Relaxed point defects in TiS3 (P21/m)

Each is one defect in a periodic cell, named by the atoms that it adds and removes. Nearby atoms may have rearranged, and its site needn't be the most stable one. Unless it was free, the lattice is the bulk crystal's, which may come from another functional.

One S vacancy (S47Ti16), relaxed in HSE06+D3(BJ):
63
Lattice="-1.0789 6.7006 8.5088 0 13.4012 0 -10.8167 0 8.5171" pbc="T T T"
S -0.369 2.524 1.478
S -0.366 5.865 1.497
S -0.366 9.211 1.497
S -0.369 12.552 1.478
S -1.774 4.234 3.787
S -1.773 7.538 3.832
S -1.774 10.843 3.787
S -1.772 14.239 3.778
S -4.181 2.498 4.699
S -4.21 5.865 4.706
S -4.21 9.211 4.706
S -4.181 12.578 4.699
Ti -1.769 12.545 5.522
Ti -1.769 15.933 5.522
Ti -6.615 2.508 5.596
Ti -6.666 5.866 5.592
Ti -1.771 5.859 5.579
Ti -6.666 9.21 5.592
Ti -1.771 9.217 5.579
Ti -6.615 12.568 5.596
S -5.609 4.199 7.037
S -7.744 7.538 7.025
S -5.609 10.877 7.037
S -5.516 14.239 7.006
S -7.633 4.178 7.087
S -5.713 7.538 7.088
S -2.77 7.538 7.07
S -7.633 10.898 7.087
S -2.762 10.928 7.064
S -7.545 14.239 7.125
S -1.76 14.239 7.072
S -2.762 17.55 7.064
S -9.161 2.521 9.95
S -9.161 5.87 9.944
S -4.297 5.853 9.938
S -9.161 9.206 9.944
S -4.297 9.223 9.938
S -9.161 12.556 9.95
S -4.302 12.571 9.943
S -4.302 15.907 9.943
S -6.321 5.856 10.009
S -6.321 9.221 10.009
S -6.326 12.566 10.012
S -6.326 15.911 10.012
Ti -5.276 7.538 11.43
Ti -5.282 10.897 11.448
Ti -10.162 14.239 11.43
Ti -5.282 17.581 11.448
Ti -10.153 4.197 11.45
Ti -10.149 7.538 11.457
Ti -10.153 10.879 11.45
Ti -5.29 14.239 11.455
S -7.71 7.538 12.343
S -7.722 10.887 12.346
S -7.732 14.239 12.34
S -7.722 17.591 12.346
S -10.142 5.865 13.218
S -10.142 9.211 13.218
S -10.173 12.58 13.21
S -10.173 15.897 13.21
S -11.561 7.538 15.549
S -11.559 10.925 15.533
S -11.559 17.552 15.533
